Relaxed crystal structures

K4HfTe4 (P42/nmc), relaxed in r2SCAN+rVV10:
{"group": "P4_2/nmc", "origin": 2, "cell": {"a": 9.914, "c": 7.523}, "sites": [["K", "8g", 0.25, 0.0252, 0.5834], ["Hf", "2a", 0.75, 0.25, 0.75], ["Te", "8g", 0.25, 0.5244, 0.0464]]}

AgHg2InTe4 (I-4), relaxed in r2SCAN+rVV10:
{"group": "I-4", "cell": {"a": 6.477, "c": 12.991}, "sites": [["Hg", "2a", 0, 0, 0], ["In", "2b", 0, 0, 0.5], ["Hg", "2c", 0, 0.5, 0.25], ["Ag", "2d", 0, 0.5, 0.75], ["Te", "8g", 0.2562, 0.2474, 0.1271]]}
